Relaxed surfaces of SrMg2 (P63/mmc)

Miller indices refer to the conventional cell with roughly a = 6.5 Å, c = 10.4 Å. A slab's termination, or an adsorbate's site, needn't be the most stable one. Unless it was free, the lattice is the bulk crystal's, which may come from another functional.

A (10-10) slab (16 Mg and 8 Sr atoms), relaxed in r2SCAN:
24
Lattice="6.4626 0 0 0 10.4229 0 0 0 24.7279" pbc="T T F"
Sr 0 5.754 7.69
Sr 0 9.88 7.69
Mg 3.231 7.817 7.784
Mg 1.63 2.606 8.821
Mg 4.832 2.606 8.821
Mg 3.231 0.016 9.564
Mg 3.231 5.196 9.564
Mg 1.59 7.817 10.432
Mg 4.872 7.817 10.432
Sr 0 0.626 11.467
Mg 3.231 2.606 11.52
Sr 0 4.585 11.467
Mg 0 7.817 13.207
Sr 3.231 5.838 13.261
Sr 3.231 9.797 13.261
Mg 1.641 2.606 14.296
Mg 4.821 2.606 14.296
Mg 0 5.227 15.164
Mg 0 10.407 15.164
Mg 1.601 7.817 15.907
Mg 4.862 7.817 15.907
Mg 0 2.606 16.944
Sr 3.231 0.543 17.038
Sr 3.231 4.669 17.038

A (10-12) slab (24 Mg and 12 Sr atoms), relaxed in r2SCAN:
36
Lattice="6.4626 0 0 0 15.2948 0 0 0 26.4922" pbc="T T F"
Sr 0 3.987 7.857
Mg 1.624 0.624 8.359
Mg 4.839 0.624 8.359
Sr 3.231 12.535 8.559
Mg 0 7.507 9.041
Mg 3.231 3.021 9.548
Mg 0 10.608 9.516
Mg 0 13.771 10.038
Sr 3.231 8.751 10.16
Mg 1.615 5.433 10.747
Mg 4.848 5.433 10.747
Sr 0 2.061 11.23
Sr 3.231 15.117 11.526
Mg 1.638 11.749 11.903
Mg 4.825 11.749 11.903
Sr 0 8.367 12.462
Mg 3.231 3.406 12.682
Mg 3.231 6.558 13.246
Mg 0 14.206 13.246
Mg 3.231 9.711 13.811
Sr 0 4.749 14.03
Mg 1.638 1.367 14.589
Mg 4.825 1.367 14.589
Sr 3.231 13.295 14.966
Sr 0 11.056 15.262
Mg 1.615 7.684 15.745
Mg 4.848 7.684 15.745
Sr 3.231 4.365 16.332
Mg 0 14.64 16.454
Mg 3.231 10.095 16.944
Mg 0 2.509 16.976
Mg 0 5.609 17.451
Sr 3.231 0.581 17.933
Mg 1.624 12.493 18.133
Mg 4.839 12.493 18.133
Sr 0 9.13 18.635

A (0001) slab (16 Mg and 8 Sr atoms), relaxed in r2SCAN with the first 6 atoms held:
24
Lattice="6.4626 0 0 0 11.1935 0 0 0 25.8229" pbc="T T F"
Sr 3.231 1.866 12.911
Sr 0 7.462 12.911
Mg 0 0 13.541
Mg 3.231 5.597 13.541
Sr 0 3.731 14.171
Sr 3.231 9.328 14.171
Sr 3.231 9.329 7.718
Mg 0 11.019 8.445
Mg 3.231 5.735 8.52
Sr 3.231 1.994 8.944
Sr 0 7.291 8.971
Mg 0 1.868 10.916
Mg 1.632 10.269 10.933
Mg 4.831 10.269 10.933
Mg 1.611 4.635 10.97
Mg 4.852 4.635 10.97
Mg 3.231 7.497 10.974
Mg 0 9.339 16.041
Mg 1.593 0.972 16.084
Mg 4.869 0.972 16.084
Mg 3.231 3.724 16.148
Mg 1.603 6.472 16.07
Mg 4.859 6.472 16.07
Sr 0 3.711 17.994

A (10-11) slab (24 Mg and 12 Sr atoms), relaxed in r2SCAN with the first 15 atoms held:
36
Lattice="6.4626 0 0 3.2313 11.8305 0 0 0 30.0721" pbc="T T F"
Sr 6.463 6.207 12.51
Mg 6.463 2.47 12.631
Mg 3.231 11.126 13.034
Mg 3.231 7.952 13.438
Sr 3.231 4.215 13.558
Sr 6.463 9.689 14.38
Mg 1.608 1.152 15.085
Mg 4.854 1.152 15.085
Mg 6.463 3.887 15.5
Mg 4.854 6.622 15.914
Mg 8.071 6.622 15.914
Sr 3.231 9.916 16.619
Sr 3.231 3.559 17.441
Mg 6.463 11.653 17.562
Mg 6.463 8.479 17.965
Mg 3.231 4.983 7.993
Mg 3.231 1.928 8.444
Sr 6.463 6.872 8.615
Mg 6.463 10.67 8.81
Sr 6.463 0.473 9.334
Mg 1.557 3.81 10.242
Mg 4.906 3.81 10.242
Mg 3.231 6.558 10.599
Mg 4.836 9.248 10.997
Mg 8.089 9.248 10.997
Sr 3.231 0.747 11.727
Mg 6.463 5.323 18.386
Sr 6.463 1.544 18.497
Sr 3.231 7.035 19.248
Mg 4.847 10.335 19.987
Mg 8.078 10.335 19.987
Mg 3.231 1.226 20.401
Mg 1.618 3.97 20.787
Mg 4.845 3.97 20.787
Sr 6.463 7.294 21.546
Sr 6.463 0.888 22.242
